Relaxed structures from a DFT study of Fe on Ir's site at the coherent twin boundary on (111) in Ir (Fm-3m)

They can include metastable forms and reference structures, such as a clean host or a free molecule. Learned potentials proposed many of the starting structures, and made any amorphous part.

A guest at one site (FeIr191, net moment 3.5 μB), relaxed in r2SCAN:
192
Lattice="8.1569 -4.7094 0 0 9.4187 0 0 0 35.5277" pbc="T T T"
Ir 4.078 -2.355 -0.003
Ir 6.807 -2.372 -0.003
Fe 0 0 -0.003
Ir 2.699 0 -0.003
Ir 5.438 0 -0.003
Ir 1.349 2.337 -0.003
Ir 4.078 2.355 -0.003
Ir 6.807 2.372 -0.003
Ir 0 4.709 -0.003
Ir 2.719 4.709 -0.003
Ir 5.458 4.709 -0.003
Ir 1.349 7.081 -0.003
Ir 5.443 -3.143 2.209
Ir 1.353 -0.781 2.206
Ir 4.078 -0.788 2.213
Ir 6.801 -0.784 2.213
Ir 0 1.562 2.206
Ir 2.714 1.567 2.209
Ir 5.435 1.572 2.213
Ir 1.356 3.926 2.213
Ir 4.079 3.921 2.213
Ir 6.804 3.928 2.206
Ir 0 6.285 2.209
Ir 2.721 6.281 2.213
Ir 6.799 -3.926 4.436
Ir 2.721 -1.571 4.443
Ir 5.442 -1.571 4.436
Ir 1.357 0.784 4.436
Ir 4.075 0.782 4.436
Ir 6.796 0.789 4.436
Ir 0 3.142 4.443
Ir 2.715 3.138 4.436
Ir 5.436 3.138 4.443
Ir 1.361 5.498 4.436
Ir 4.081 5.491 4.436
Ir 0 7.851 4.436
Ir 4.076 -2.353 6.641
Ir 6.797 -2.355 6.648
Ir 0 0 6.643
Ir 2.719 0.001 6.648
Ir 5.438 0 6.647
Ir 1.36 2.355 6.648
Ir 4.081 2.356 6.641
Ir 6.798 2.354 6.648
Ir 0 4.707 6.641
Ir 2.719 4.709 6.647
Ir 5.438 4.71 6.648
Ir 1.359 7.064 6.648
Ir 5.438 -3.14 8.875
Ir 1.359 -0.785 8.876
Ir 4.078 -0.785 8.876
Ir 6.798 -0.785 8.876
Ir 0 1.569 8.876
Ir 2.719 1.57 8.875
Ir 5.438 1.57 8.876
Ir 1.359 3.924 8.876
Ir 4.079 3.924 8.876
Ir 6.798 3.925 8.876
Ir 0 6.279 8.875
Ir 2.719 6.28 8.876
Ir 4.078 -2.355 11.105
Ir 6.798 -2.354 11.107
Ir 0 0 11.107
Ir 2.719 0 11.107
Ir 5.438 0 11.105
Ir 1.359 2.355 11.107
Ir 4.079 2.355 11.105
Ir 6.797 2.355 11.107
Ir 0 4.709 11.105
Ir 2.719 4.709 11.105
Ir 5.438 4.709 11.107
Ir 1.36 7.064 11.107
Ir 6.797 -3.924 13.315
Ir 2.719 -1.57 13.316
Ir 5.438 -1.57 13.315
Ir 1.36 0.785 13.315
Ir 4.079 0.785 13.315
Ir 6.797 0.785 13.315
Ir 0 3.14 13.316
Ir 2.719 3.14 13.315
Ir 5.437 3.139 13.316
Ir 1.359 5.494 13.315
Ir 4.078 5.494 13.315
Ir 0 7.849 13.315
Ir 5.438 -3.14 15.54
Ir 1.359 -0.785 15.539
Ir 4.078 -0.785 15.539
Ir 6.798 -0.785 15.539
Ir 0 1.57 15.539
Ir 2.719 1.57 15.54
Ir 5.438 1.57 15.539
Ir 1.359 3.925 15.539
Ir 4.078 3.924 15.539
Ir 6.797 3.924 15.539
Ir 0 6.279 15.54
Ir 2.719 6.279 15.539
Ir 4.078 -2.355 17.76
Ir 6.797 -2.355 17.76
Ir 0 0 17.76
Ir 2.719 0 17.76
Ir 5.438 0 17.76
Ir 1.36 2.355 17.76
Ir 4.078 2.355 17.76
Ir 6.797 2.355 17.76
Ir 0 4.709 17.76
Ir 2.719 4.709 17.76
Ir 5.438 4.709 17.76
Ir 1.36 7.064 17.76
Ir 6.797 -3.924 19.981
Ir 2.719 -1.57 19.981
Ir 5.438 -1.57 19.981
Ir 1.359 0.785 19.981
Ir 4.078 0.785 19.981
Ir 6.798 0.785 19.981
Ir 0 3.139 19.981
Ir 2.719 3.14 19.981
Ir 5.438 3.14 19.981
Ir 1.359 5.494 19.981
Ir 4.078 5.494 19.981
Ir 0 7.849 19.981
Ir 5.437 -3.139 22.205
Ir 1.36 -0.785 22.205
Ir 4.079 -0.785 22.205
Ir 6.797 -0.785 22.205
Ir 0 1.57 22.205
Ir 2.719 1.57 22.205
Ir 5.438 1.57 22.205
Ir 1.359 3.925 22.205
Ir 4.078 3.924 22.205
Ir 6.797 3.924 22.205
Ir 0 6.279 22.205
Ir 2.719 6.279 22.205
Ir 4.079 -2.355 24.416
Ir 6.797 -2.355 24.414
Ir 0 0 24.414
Ir 2.719 0 24.414
Ir 5.438 0 24.416
Ir 1.36 2.355 24.414
Ir 4.078 2.355 24.416
Ir 6.798 2.354 24.414
Ir 0 4.71 24.416
Ir 2.719 4.709 24.416
Ir 5.438 4.71 24.414
Ir 1.359 7.064 24.414
Ir 6.798 -3.925 26.645
Ir 2.719 -1.57 26.646
Ir 5.438 -1.57 26.644
Ir 1.359 0.785 26.645
Ir 4.078 0.785 26.644
Ir 6.798 0.785 26.644
Ir 0 3.14 26.646
Ir 2.719 3.139 26.644
Ir 5.438 3.14 26.646
Ir 1.359 5.495 26.644
Ir 4.079 5.495 26.644
Ir 0 7.85 26.645
Ir 4.081 -2.356 28.88
Ir 6.798 -2.354 28.872
Ir 0 0 28.878
Ir 2.719 -0.001 28.872
Ir 5.438 0 28.874
Ir 1.359 2.355 28.872
Ir 4.076 2.353 28.88
Ir 6.797 2.355 28.872
Ir 0 4.712 28.88
Ir 2.719 4.709 28.874
Ir 5.438 4.709 28.872
Ir 1.36 7.064 28.872
Ir 5.436 -3.138 31.078
Ir 1.357 -0.784 31.085
Ir 4.075 -0.782 31.085
Ir 6.796 -0.789 31.085
Ir 0 1.567 31.085
Ir 2.721 1.571 31.078
Ir 5.442 1.571 31.085
Ir 1.361 3.92 31.085
Ir 4.081 3.927 31.085
Ir 6.799 3.926 31.085
Ir 0 6.277 31.078
Ir 2.715 6.28 31.085
Ir 6.804 -3.928 33.315
Ir 2.714 -1.567 33.312
Ir 5.435 -1.572 33.308
Ir 1.353 0.781 33.315
Ir 4.078 0.788 33.308
Ir 6.801 0.784 33.308
Ir 0 3.133 33.312
Ir 2.721 3.137 33.308
Ir 5.443 3.143 33.312
Ir 1.356 5.493 33.308
Ir 4.079 5.498 33.308
Ir 0 7.857 33.315
